Relaxed structures from a DFT study of the aqueous equilibrium [Al(C2H5O7P2)(H2O)4] ⇌ [Al(C2H4O7P2)(H2O)4]⁻ + H⁺; ligand, in any protonation state: 1-hydroxyethane-1,1-diphosphonate

They can include metastable forms and fragments. Learned potentials proposed many of the starting structures.

A dissolved species (1 Al, 2 C, 13 H, 11 O and 2 P atoms, singlet), relaxed in B3LYP-D4 in a continuum of water:
29
pbc="F F F"
Al -0.847 -0.584 1.185
O 0.891 -0.887 0.694
P 1.955 0.164 0.234
O 3.307 -0.456 0.056
O 1.87 1.382 1.165
C 1.309 0.833 -1.404
C 2.133 0.379 -2.604
O 1.324 2.271 -1.337
P -0.457 0.352 -1.608
O -1.156 0.565 -0.25
O -1.061 1.412 -2.639
O -0.653 -1.026 -2.167
H 1.72 0.796 -3.536
H 2.139 -0.716 -2.684
H 3.17 0.727 -2.493
O -0.767 -1.792 2.711
O -0.308 0.833 2.368
O -2.69 -0.266 1.726
O -1.379 -2.147 0.139
H 1.401 2.502 -0.39
H -0.81 2.332 -2.437
H -0.491 -2.712 2.556
H -0.289 -1.483 3.498
H 0.574 1.211 2.003
H -0.924 1.571 2.497
H -3.147 -0.897 2.307
H -3.327 0.022 1.05
H -1.176 -1.961 -0.823
H -2.308 -2.427 0.183

A dissolved species (1 Al, 2 C, 15 H, 12 O and 2 P atoms, singlet), relaxed in B3LYP-D4 in a continuum of water:
32
pbc="F F F"
Al -0.878 1.562 1.214
O -0.906 0.067 -2.269
P 0.542 -0.329 -2.152
O 0.959 -0.874 -3.607
O 1.538 0.697 -1.676
C 0.636 -1.801 -1.03
C 1.89 -2.64 -1.258
O -0.511 -2.632 -1.267
P 0.545 -1.242 0.733
O -0.579 -0.208 0.785
O 1.825 -0.789 1.354
O 0.06 -2.557 1.51
H 1.883 -3.052 -2.277
H 2.796 -2.032 -1.126
H 1.925 -3.477 -0.544
O -1.375 3.173 1.79
O -2.347 0.86 2.339
O -2.003 1.556 -0.389
O 0.419 1.257 2.705
O 0.628 2.241 0.171
H 1.916 -0.996 -3.732
H -1.286 -2.062 -1.412
H -0.693 -3.008 1.087
H -0.818 3.928 1.566
H -3.085 1.458 2.541
H -2.73 -0.001 2.107
H -1.617 1.007 -1.142
H -2.237 2.425 -0.752
H 1.137 0.632 2.444
H 0.848 2.05 3.065
H 1.016 1.663 -0.569
H 0.5 3.124 -0.209

A dissolved species (1 Al, 2 C, 13 H, 11 O and 2 P atoms, singlet), relaxed in B3LYP-D4 in a continuum of water:
29
pbc="F F F"
Al -1.074 0.726 -1.067
O -1.161 0.733 0.796
P -0.368 0.42 2.063
O 0.495 1.719 2.457
O -1.153 0.007 3.253
C 0.924 -0.822 1.573
C 0.301 -2.21 1.437
O 1.946 -0.902 2.568
P 1.629 -0.229 -0.024
O 0.506 -0.308 -1.058
O 2.209 1.14 0.176
O 2.799 -1.22 -0.445
H -0.545 -2.197 0.738
H -0.06 -2.547 2.419
H 1.05 -2.929 1.072
O -2.587 1.623 -1.37
O -2.025 -1.014 -1.168
O -0.815 0.724 -3.039
O 0.052 2.38 -0.989
H -2.988 2.018 -0.586
H -0.253 0.034 -3.429
H -2.871 -1.024 -1.645
H 0.958 2.205 -0.633
H 2.349 -0.03 2.711
H 2.522 -2.121 -0.691
H 0.167 2.858 -1.826
H 1.129 1.971 1.752
H -1.606 0.797 -3.598
H -1.529 -1.801 -1.449

A dissolved species (1 Al, 2 C, 13 H, 11 O and 2 P atoms, singlet), relaxed in B3LYP-D4 in a continuum of water:
29
pbc="F F F"
Al 1.139 0.003 1.077
O -0.474 -0.868 0.96
P -1.841 -0.253 0.508
O -2.976 -1.207 0.717
O -1.986 1.141 1.134
C -1.625 0.128 -1.322
C -2.359 -0.854 -2.23
O -2.128 1.456 -1.562
P 0.172 0.177 -1.737
O 0.908 0.849 -0.561
O 0.268 1.153 -2.997
O 0.759 -1.152 -2.108
H -2.003 -1.88 -2.065
H -3.437 -0.818 -2.016
H -2.2 -0.595 -3.288
O 2.873 0.837 1.364
O 2.099 -1.433 0.169
O 0.381 1.529 1.976
O 1.457 -0.888 2.776
H -2.142 1.908 -0.695
H -0.323 1.927 -2.92
H 2.914 1.808 1.411
H 3.615 0.549 0.806
H 1.721 -1.551 -0.75
H 2.112 -2.307 0.593
H -0.62 1.529 1.734
H 0.443 1.547 2.945
H 0.895 -1.647 3.003
H 2.359 -1.09 3.078

A dissolved species (1 Al, 2 C, 13 H, 11 O and 2 P atoms, singlet), relaxed in B3LYP-D4 in a continuum of water:
29
pbc="F F F"
Al 1.477 0.039 -0.447
O 0.781 0.761 1.136
P -0.338 0.133 1.988
O -0.653 0.821 3.273
O 0.061 -1.381 2.187
C -1.915 0.167 0.973
C -2.645 -1.179 1.047
O -2.752 1.212 1.48
P -1.466 0.603 -0.759
O -0.253 -0.266 -1.132
O -2.725 0.089 -1.594
O -1.225 2.072 -0.947
H -2.785 -1.471 2.098
H -2.082 -1.973 0.537
H -3.633 -1.085 0.574
O 2.173 -0.487 -2.216
O 3.31 0.498 0.057
O 1.421 1.89 -1.142
O 1.705 -1.613 0.296
H 1.748 2.021 -2.047
H 2.973 -1.039 -2.251
H 3.946 -0.227 0.179
H 1.572 -2.368 -0.293
H -2.435 1.433 2.375
H -2.789 0.452 -2.496
H 0.47 2.198 -1.134
H 0.747 -1.646 1.443
H 3.784 1.235 -0.363
H 1.529 -0.889 -2.823

A dissolved species (1 Al, 2 C, 11 H, 10 O and 2 P atoms, singlet), relaxed in B3LYP-D4 in a continuum of water:
26
pbc="F F F"
Al 0.937 1.013 -1.055
O 0.187 -0.631 -1.46
P -1.081 -1.189 -0.776
O -1.684 -2.394 -1.395
O -2.101 0.037 -0.688
C -0.548 -1.517 0.967
C -1.67 -2.132 1.799
O 0.525 -2.469 0.918
P 0.104 0.023 1.771
O 0.994 0.718 0.717
O -1.167 0.958 2.04
O 0.775 -0.25 3.064
H -1.961 -3.098 1.363
H -2.55 -1.475 1.821
H -1.329 -2.299 2.832
O -0.508 1.888 -1.588
O 2.048 2.586 -0.736
O 2.316 0.521 -2.216
H 1.241 -2.143 0.348
H -1.732 1.107 1.258
H -0.58 2.83 -1.385
H -1.678 0.883 -1.063
H 2.188 3.233 -1.45
H 1.853 3.096 0.068
H 3.135 1.004 -2.417
H 2.285 -0.3 -2.736

A dissolved species with 12 outer waters (1 Al, 2 C, 37 H, 23 O and 2 P atoms, singlet), relaxed in B3LYP-D4 in a continuum of water:
65
pbc="F F F"
Al -0.422 -0.31 0.897
O 1.341 -0.517 0.319
P 2.377 0.559 -0.137
O 3.686 -0.08 -0.516
O 2.441 1.656 0.931
C 1.623 1.425 -1.625
C 2.464 1.275 -2.89
O 1.494 2.823 -1.294
P -0.093 0.81 -1.888
O -0.786 0.868 -0.522
O -0.795 1.828 -2.865
O -0.145 -0.558 -2.531
H 1.997 1.821 -3.723
H 2.56 0.219 -3.175
H 3.471 1.684 -2.721
O -0.241 -1.506 2.362
O 0.074 1.141 2.052
O -2.272 -0.064 1.408
O -0.881 -1.85 -0.19
H 1.752 2.905 -0.353
H -0.957 2.759 -2.481
H -0.051 -2.47 2.168
H 0.358 -1.242 3.127
H 0.967 1.49 1.779
H -0.548 1.927 2.097
H -2.684 -0.75 1.956
H -2.917 0.178 0.679
H -0.618 -1.672 -1.121
H -1.826 -2.173 -0.232
O -1.12 4.131 -1.745
H -1.818 3.896 -1.085
H -0.271 4.056 -1.274
O 4.572 -1.713 1.457
H 3.978 -2.474 1.351
H 4.32 -1.129 0.695
O 1.385 -0.91 4.34
H 2.168 -0.443 3.935
H 1.006 -0.277 4.968
O -1.513 3.239 2.173
H -2.135 3.252 1.404
H -2.078 3.219 2.96
O -2.967 -0.904 -2.679
H -1.99 -0.849 -2.782
H -3.338 -0.833 -3.571
O 3.51 0.259 3.155
H 3.919 -0.484 2.652
H 3.155 0.845 2.449
O 0.407 -4.037 1.839
H -0.324 -4.524 1.431
H 1.037 -3.835 1.097
O 1.678 -2.642 -2.7
H 1.218 -3.295 -3.248
H 1.064 -1.872 -2.656
O 2.172 -3.109 0.024
H 1.923 -2.175 0.221
H 2.019 -3.153 -0.946
O -3.095 3.271 -0.058
H -3.895 3.818 -0.025
H -3.397 2.365 -0.312
O -3.848 0.674 -0.591
H -3.554 0.183 -1.398
H -4.794 0.484 -0.497
O -3.349 -2.713 -0.629
H -4.02 -2.347 -0.032
H -3.393 -2.149 -1.436

A dissolved species with 12 outer waters (1 Al, 2 C, 37 H, 23 O and 2 P atoms, singlet), relaxed in B3LYP-D4 in a continuum of water:
65
pbc="F F F"
Al 1.305 -0.704 -0.753
O 0.812 -0.063 0.962
P -0.065 -0.78 2.014
O -0.05 -0.147 3.37
O 0.428 -2.271 2.051
C -1.804 -0.77 1.302
C -2.41 -2.175 1.317
O -2.692 0.076 2.03
P -1.652 -0.159 -0.441
O -0.56 -0.982 -1.13
O -3.011 -0.539 -1.173
O -1.408 1.326 -0.482
H -2.39 -2.581 2.339
H -1.86 -2.859 0.659
H -3.455 -2.124 0.98
O 1.795 -1.14 -2.566
O 3.133 -0.266 -0.381
O 1.073 1.156 -1.394
O 1.555 -2.45 -0.162
H 1.148 1.275 -2.354
H 2.511 -1.824 -2.572
H 3.42 -0.537 0.542
H 0.993 -3.071 -0.662
H -2.264 0.917 2.339
H -3.786 -0.014 -0.786
H 0.17 1.482 -1.131
H 0.949 -2.481 1.145
H 3.368 0.704 -0.428
H 1.074 -1.477 -3.177
O 3.801 -0.835 2.119
H 4.748 -0.754 2.305
H 3.364 -0.15 2.689
O 2.476 1.042 3.655
H 1.608 0.585 3.718
H 2.287 1.754 3.008
O -0.077 -2.141 -4.146
H 0.144 -2.223 -5.085
H -0.974 -1.719 -4.109
O 3.543 -3.144 -1.952
H 3.019 -3.028 -1.124
H 4.435 -2.834 -1.732
O -4.721 0.914 0.224
H -4.243 0.635 1.036
H -4.403 1.831 0.086
O -0.579 -3.706 -1.788
H -0.317 -3.509 -2.707
H -0.831 -2.818 -1.463
O 1.568 2.553 1.435
H 1.215 1.66 1.22
H 0.799 3.156 1.373
O -1.534 2.2 3.236
H -0.796 1.578 3.408
H -1.178 2.899 2.644
O -0.787 4.146 1.384
H -1.604 4.028 0.844
H -0.797 5.067 1.683
O -3.076 3.333 -0.044
H -2.481 2.578 -0.295
H -3.241 3.817 -0.867
O 3.757 2.335 -0.183
H 2.961 2.571 0.358
H 3.674 2.852 -0.998
O -2.587 -1.081 -3.949
H -2.702 -0.245 -4.427
H -2.799 -0.868 -3.017

A dissolved species with 12 outer waters (1 Al, 2 C, 39 H, 24 O and 2 P atoms, singlet), relaxed in B3LYP-D4 in a continuum of water:
68
pbc="F F F"
Al -1.204 1.119 1.203
O 0.139 -0.044 -2.116
P 1.29 -0.824 -1.497
O 2.214 -1.401 -2.653
O 2.115 -0.038 -0.498
C 0.66 -2.35 -0.656
C 1.794 -3.342 -0.39
O -0.296 -3.007 -1.49
P -0.126 -1.865 0.962
O -0.998 -0.648 0.67
O 0.872 -1.667 2.065
O -1.042 -3.088 1.362
H 2.189 -3.715 -1.344
H 2.61 -2.87 0.173
H 1.416 -4.197 0.191
O -1.577 2.829 1.693
O -3.109 0.68 1.358
O -1.431 1.529 -0.69
O -0.889 0.531 3.063
O 0.694 1.486 1.081
H 2.597 -0.661 -3.235
H -1.018 -2.404 -1.807
H -1.943 -3.194 0.924
H -1.09 3.141 2.47
H -3.7 1.447 1.411
H -3.491 0.051 0.678
H -0.811 0.993 -1.265
H -1.315 2.483 -0.908
H -0.243 -0.202 3.093
H -0.503 1.271 3.622
H 1.256 0.879 0.518
H 0.971 2.403 0.807
O 0.39 1.103 -4.576
H 0.095 2.024 -4.506
H 0.233 0.714 -3.68
O -2.193 -1.396 -2.573
H -1.474 -0.731 -2.513
H -2.845 -1.146 -1.883
O 3.065 0.672 -4.031
H 3.212 1.291 -3.28
H 2.175 0.93 -4.374
O -4.009 -1.015 -0.473
H -4.946 -0.93 -0.706
H -3.883 -1.956 -0.192
O 3.164 2.216 -1.637
H 2.853 1.401 -1.166
H 4.077 2.349 -1.34
O -1.096 4.22 -0.481
H -1.737 4.915 -0.691
H -1.34 3.856 0.426
O -3.375 -3.553 0.259
H -3.04 -4.213 -0.407
H -3.958 -4.041 0.861
O -2.046 -5.128 -1.472
H -1.275 -4.516 -1.423
H -1.743 -5.956 -1.069
O 2.735 2.311 3.52
H 3.383 2.45 4.227
H 2.863 1.37 3.232
O 1.582 3.82 0.107
H 2.102 3.397 -0.612
H 0.742 4.126 -0.296
O 3.103 -0.266 2.678
H 2.285 -0.755 2.411
H 3.505 -0.811 3.37
O 0.151 2.637 4.246
H 1.121 2.551 4.043
H 0.089 2.735 5.208

A dissolved species (1 Al, 2 C, 10 H, 10 O and 2 P atoms, charge -1, singlet), relaxed in B3LYP-D4 in a continuum of water:
25
pbc="F F F"
Al 1.678 -0.948 -0.08
O 1.156 0.793 -0.619
P -0.185 1.416 -0.996
O 0.083 2.984 -0.777
O -0.742 1.135 -2.35
C -1.43 0.895 0.28
C -1.304 1.719 1.561
O -2.747 1.097 -0.245
P -1.21 -0.898 0.701
O 0.275 -1.062 1.093
O -2.207 -1.329 1.715
O -1.411 -1.701 -0.663
H -0.295 1.631 1.987
H -2.032 1.369 2.307
H -1.502 2.778 1.344
O 3.33 -0.475 0.287
O 1.079 -1.777 -1.556
O 2.214 -2.741 0.7
H 1.068 -1.23 -2.355
H 1.542 -3.442 0.665
H 3.543 0.441 0.066
H -2.779 0.751 -1.153
H -0.531 -1.83 -1.151
H -0.624 3.558 -1.119
H 3.032 -3.136 0.355

A dissolved species (1 Al, 2 C, 8 H, 9 O and 2 P atoms, charge -1, singlet), relaxed in B3LYP-D4 in a continuum of water:
22
pbc="F F F"
Al -1.075 0.749 1.894
O -1.156 1.451 0.237
P -0.646 0.804 -1.065
O -0.072 2.048 -1.877
O -1.635 -0.013 -1.828
C 0.786 -0.27 -0.579
C 1.507 -0.8 -1.818
O 1.738 0.45 0.198
P 0.071 -1.67 0.418
O -0.779 -0.979 1.516
O 1.082 -2.633 0.914
O -0.939 -2.406 -0.576
H 2.33 -1.462 -1.51
H 1.93 0.042 -2.386
H 0.827 -1.361 -2.471
O -2.524 0.864 2.819
O 0.436 1.438 2.45
H 0.159 1.861 -2.804
H 1.353 0.824 1.03
H -1.46 -1.76 -1.115
H -2.739 1.693 3.266
H 0.809 1.128 3.286

A dissolved species (1 Al, 2 C, 12 H, 11 O and 2 P atoms, charge -1, singlet), relaxed in B3LYP-D4 in a continuum of water:
28
pbc="F F F"
Al -1.207 -1.144 0.116
O -0.407 -0.875 -1.599
P 1.076 -0.459 -1.49
O 1.989 -1.63 -1.258
O 1.524 0.36 -2.772
C 0.995 0.66 -0.013
C 2.358 0.759 0.679
O 0.047 0.027 0.816
P 0.417 2.356 -0.535
O 1.156 2.735 -1.8
O 0.943 3.393 0.59
O -1.092 2.406 -0.567
H 3.102 1.263 0.043
H 2.727 -0.248 0.917
H 2.261 1.326 1.616
O -1.831 -1.243 2.013
O -2.489 0.292 -0.246
O -2.383 -2.43 -0.335
O 0.101 -2.672 0.496
H -0.26 -3.53 0.22
H -3.206 -2.109 -0.724
H -1.993 1.175 -0.355
H -1.191 -0.963 2.689
H 0.406 3.395 1.401
H 1.419 1.355 -2.598
H -2.208 -2.087 2.309
H 0.926 -2.541 -0.036
H -3.18 0.43 0.42

A dissolved species (1 Al, 2 C, 10 H, 10 O and 2 P atoms, charge -1, singlet), relaxed in B3LYP-D4 in a continuum of water:
25
pbc="F F F"
Al 1.715 -0.912 -0.132
O 1.124 0.786 -0.736
P -0.247 1.349 -1.097
O -0.024 2.934 -0.961
O -0.838 0.988 -2.417
C -1.432 0.85 0.242
C -1.289 1.734 1.481
O -2.771 0.991 -0.245
P -1.147 -0.916 0.736
O 0.353 -1.021 1.09
O -2.1 -1.328 1.798
O -1.364 -1.786 -0.584
H -0.264 1.693 1.876
H -1.981 1.399 2.267
H -1.524 2.776 1.224
O 3.326 -0.346 0.28
O 1.103 -1.816 -1.556
O 2.383 -2.71 0.543
H 1.042 -1.305 -2.374
H 2.815 -2.709 1.412
H 3.465 0.6 0.141
H -2.822 0.61 -1.138
H -0.498 -1.907 -1.095
H -0.748 3.468 -1.33
H 1.725 -3.425 0.573

A dissolved species (1 Al, 2 C, 12 H, 11 O and 2 P atoms, charge -1, singlet), relaxed in B3LYP-D4 in a continuum of water:
28
pbc="F F F"
Al 1.492 0.251 0.02
O 0.334 -0.396 -1.275
P -0.965 -1.22 -1.004
O -0.623 -2.368 -0.056
O -1.668 -1.59 -2.288
C -2.154 -0.066 -0.131
C -3.056 -0.857 0.824
O -2.96 0.578 -1.135
P -1.249 1.256 0.801
O 0.109 0.645 1.22
O -0.912 2.401 -0.249
O -2.078 1.782 1.925
H -3.52 -1.703 0.295
H -2.49 -1.252 1.679
H -3.854 -0.203 1.205
O 3.013 -0.346 -1.124
O 1.558 1.971 -0.613
O 1.6 -1.523 0.865
O 2.889 0.722 1.338
H -2.945 -0.013 -1.913
H 2.763 -0.587 -2.032
H 3.787 0.237 -1.195
H 0.09 2.351 -0.512
H 1.875 2.067 -1.521
H 2.342 -2.077 0.576
H 0.741 -2.012 0.589
H 2.995 1.672 1.509
H 2.884 0.278 2.203

A dissolved species (1 Al, 2 C, 10 H, 10 O and 2 P atoms, charge -1, singlet), relaxed in B3LYP-D4 in a continuum of water:
25
pbc="F F F"
Al 1.641 0.979 -0.572
O -0.017 1.674 -0.526
P -1.145 1.138 0.426
O -2.459 1.801 0.159
O -0.62 1.177 1.866
C -1.229 -0.68 -0.018
C -2.496 -1.33 0.533
O -1.197 -0.754 -1.461
P 0.291 -1.522 0.624
O 1.483 -0.694 0.09
O 0.352 -2.971 0.298
O 0.217 -1.318 2.205
H -3.381 -0.844 0.097
H -2.519 -2.401 0.279
H -2.547 -1.232 1.626
O 1.965 1.635 1.275
O 1.166 0.33 -2.397
O 3.141 1.695 -1.084
H 0.299 -0.14 -2.316
H 2.279 2.549 1.361
H 3.368 1.639 -2.022
H -1.408 -1.662 -1.737
H -0.051 -0.37 2.381
H 1.78 -0.285 -2.831
H 1.084 1.586 1.743

A dissolved species (1 Al, 2 C, 12 H, 11 O and 2 P atoms, charge -1, singlet), relaxed in B3LYP-D4 in a continuum of water:
28
pbc="F F F"
Al 0.276 1.522 0.085
O 1.006 0.091 1.084
P 0.26 -1.217 1.407
O -1.16 -0.785 1.955
O 0.963 -2.157 2.332
C -0.026 -2.138 -0.185
C -1.363 -2.886 -0.141
O 1.057 -3.069 -0.353
P 0.018 -0.983 -1.637
O -0.591 0.342 -1.134
O -0.659 -1.601 -2.814
O 1.548 -0.696 -1.93
H -2.215 -2.192 -0.153
H -1.438 -3.549 -1.014
H -1.428 -3.498 0.773
O -0.441 3.062 -1.002
O -1.204 1.596 1.203
O 1.841 1.571 -0.905
O 1.081 2.91 1.269
H 1.291 -3.403 0.531
H -1.08 2.808 -1.689
H -0.853 3.79 -0.507
H -2.028 1.854 0.77
H -1.325 0.227 1.693
H 1.871 2.255 -1.587
H 1.808 0.252 -1.553
H 0.74 2.961 2.177
H 2.05 2.933 1.325

A dissolved species (1 Al, 2 C, 10 H, 10 O and 2 P atoms, charge -1, singlet), relaxed in B3LYP-D4 in a continuum of water:
25
pbc="F F F"
Al 1.691 0.868 -0.57
O 0.047 1.597 -0.493
P -1.08 1.068 0.463
O -2.389 1.747 0.202
O -0.545 1.103 1.902
C -1.201 -0.75 0.005
C -2.47 -1.385 0.569
O -1.15 -0.899 -1.431
P 0.309 -1.619 0.624
O 1.503 -0.809 0.07
O 0.349 -3.07 0.312
O 0.246 -1.397 2.201
H -2.493 -2.463 0.352
H -2.533 -1.243 1.657
H -3.351 -0.913 0.11
O 2.05 1.491 1.283
O 1.258 0.123 -2.373
O 3.158 1.632 -1.106
H 1.24 0.744 -3.119
H 2.39 2.396 1.373
H 3.402 1.54 -2.036
H -1.952 -0.509 -1.817
H -0.006 -0.442 2.376
H 0.353 -0.272 -2.311
H 1.173 1.464 1.758

A dissolved species (1 Al, 2 C, 10 H, 10 O and 2 P atoms, charge -1, singlet), relaxed in B3LYP-D4 in a continuum of water:
25
pbc="F F F"
Al 0.506 -0.288 1.806
O -1.169 0.208 1.21
P -1.737 -0.058 -0.226
O -3.173 0.344 -0.361
O -1.385 -1.507 -0.613
C -0.65 1.041 -1.266
C -1.126 1.12 -2.713
O -0.671 2.372 -0.725
P 1.085 0.41 -1.165
O 1.399 0.295 0.347
O 2.075 1.214 -1.926
O 1.002 -1.07 -1.766
H -1.143 0.124 -3.177
H -0.462 1.769 -3.303
H -2.144 1.537 -2.744
O 0.005 -2.087 1.48
O 0.461 0.577 3.328
O 2.197 -1.091 2.494
H -0.542 2.328 0.237
H 0.167 -1.509 -1.439
H -0.578 -2.104 0.646
H 0.67 -2.791 1.417
H -0.321 1.129 3.456
H 2.679 -0.566 3.155
H 2.855 -1.398 1.848

A dissolved species (1 Al, 2 C, 12 H, 11 O and 2 P atoms, charge -1, singlet), relaxed in B3LYP-D4 in a continuum of water:
28
pbc="F F F"
Al 1.998 -0.144 1.173
O -1.242 -1.878 0.814
P -2.048 -0.875 0.061
O -2.921 0.102 0.931
O -3.171 -1.589 -0.817
C -1.033 0.221 -1.031
C -1.921 0.85 -2.11
O -0.042 -0.549 -1.694
P -0.319 1.576 0.045
O 0.488 0.823 1.148
O 0.612 2.426 -0.792
O -1.524 2.252 0.677
H -2.283 0.07 -2.794
H -2.787 1.367 -1.677
H -1.331 1.577 -2.688
O 2.143 -1.21 -0.247
O 0.959 -1.469 2.219
O 3.188 -0.073 2.461
O 2.85 1.35 0.127
H 0.102 -1.676 1.743
H 2.138 1.867 -0.357
H 2.011 -2.152 -0.073
H 3.913 0.554 2.338
H -2.504 1.041 0.96
H 0.717 -0.809 -1.103
H 1.382 -2.316 2.43
H -2.895 -2.434 -1.215
H 3.519 1.098 -0.529

A dissolved species with 12 outer waters (1 Al, 2 C, 36 H, 23 O and 2 P atoms, charge -1, singlet), relaxed in B3LYP-D4 in a continuum of water:
64
pbc="F F F"
Al 0.955 0.063 0.409
O 0.019 -0.107 -1.164
P -1.346 -0.785 -1.448
O -1.263 -2.25 -1.026
O -1.757 -0.509 -2.887
C -2.647 0.063 -0.394
C -3.479 -0.958 0.386
O -3.525 0.814 -1.255
P -1.836 1.255 0.772
O -0.612 0.468 1.353
O -1.343 2.465 -0.018
O -2.812 1.604 1.882
H -3.906 -1.706 -0.299
H -2.871 -1.481 1.135
H -4.301 -0.445 0.903
O 2.585 -0.299 -0.557
O 1.222 1.985 0.047
O 0.709 -1.838 0.804
O 2.035 0.16 1.983
H -3.256 0.619 -2.172
H 2.539 -0.26 -1.552
H 3.424 0.172 -0.286
H 0.29 2.367 0.053
H 1.533 2.159 -0.895
H 1.461 -2.41 0.486
H -0.069 -2.157 0.271
H 2.511 1.006 2.156
H 1.72 -0.211 2.865
O 0.657 -3.587 -2.356
H 0.363 -4.485 -2.572
H -0.097 -3.166 -1.857
O 4.779 1.041 0.14
H 5.414 0.497 0.63
H 4.411 1.669 0.802
O -1.04 2.426 -2.781
H -1.255 1.501 -3.015
H -1.208 2.46 -1.808
O -3.435 0.163 4.051
H -4.265 -0.299 3.859
H -3.241 0.694 3.231
O 1.218 -0.788 4.288
H 1.676 -1.612 4.512
H 0.283 -1.054 4.069
O 0.45 -1.534 -4.273
H 0.551 -2.349 -3.731
H -0.365 -1.118 -3.905
O 2.625 -3.265 -0.438
H 1.999 -3.456 -1.179
H 3.042 -2.422 -0.688
O 2.48 -0.112 -3.222
H 3.284 -0.313 -3.725
H 1.742 -0.631 -3.652
O -1.219 -1.355 3.343
H -2.012 -0.922 3.733
H -1.021 -0.788 2.561
O -5.32 2.52 1.388
H -5.538 3.052 2.167
H -4.397 2.2 1.555
O 3.223 2.6 1.81
H 2.469 2.742 1.195
H 3.259 3.367 2.4
O 1.723 2.461 -2.509
H 2.029 1.595 -2.86
H 0.755 2.482 -2.713

A dissolved species with 12 outer waters (1 Al, 2 C, 36 H, 23 O and 2 P atoms, charge -1, singlet), relaxed in B3LYP-D4 in a continuum of water:
64
pbc="F F F"
Al -0.051 1.298 0.286
O 0.887 0.087 1.317
P 0.366 -1.287 1.83
O -1.028 -1.091 2.436
O 1.375 -1.901 2.785
C 0.195 -2.404 0.329
C -1.017 -3.328 0.493
O 1.391 -3.173 0.14
P 0.024 -1.368 -1.21
O -0.742 -0.084 -0.768
O -0.784 -2.117 -2.249
O 1.437 -0.975 -1.657
H -1.958 -2.761 0.487
H -1.04 -4.052 -0.333
H -0.956 -3.88 1.444
O -0.914 2.584 -0.828
O -1.615 1.225 1.449
O 1.539 1.449 -0.879
O 0.604 2.757 1.382
H 1.508 -3.776 0.905
H -1.594 2.316 -1.514
H -1.169 3.455 -0.429
H -2.432 1.092 0.908
H -1.52 0.356 1.961
H 1.399 2.038 -1.638
H 1.665 0.509 -1.264
H 0.544 2.56 2.372
H 1.557 2.994 1.217
O 1.322 -0.124 4.925
H 0.417 -0.389 5.204
H 1.498 -0.748 4.181
O -1.839 -0.267 -4.028
H -1.5 -0.947 -3.398
H -1.041 0.021 -4.532
O 2.217 -1.141 -4.195
H 1.976 -1.081 -3.228
H 3.178 -1.026 -4.243
O -2.711 1.841 -2.616
H -3.032 2.512 -3.236
H -2.389 1.074 -3.172
O 3.183 3.113 0.7
H 2.998 2.403 0.055
H 3.794 2.719 1.342
O 0.488 2.299 3.958
H 0.833 1.416 4.258
H -0.439 2.311 4.241
O -1.337 -0.979 5.113
H -1.983 -0.279 5.288
H -1.27 -1.027 4.121
O 0.433 0.519 -5.417
H 0.668 1.436 -5.212
H 1.147 -0.028 -5.002
O 0.487 -3.403 -4.316
H 1.204 -2.755 -4.459
H -0.002 -3.006 -3.556
O 1.781 -4.535 2.609
H 2.722 -4.721 2.744
H 1.672 -3.571 2.824
O -3.444 0.28 -0.379
H -2.57 -0.12 -0.584
H -3.538 0.927 -1.106
O -1.236 4.79 0.674
H -0.498 4.349 1.143
H -0.861 5.614 0.327
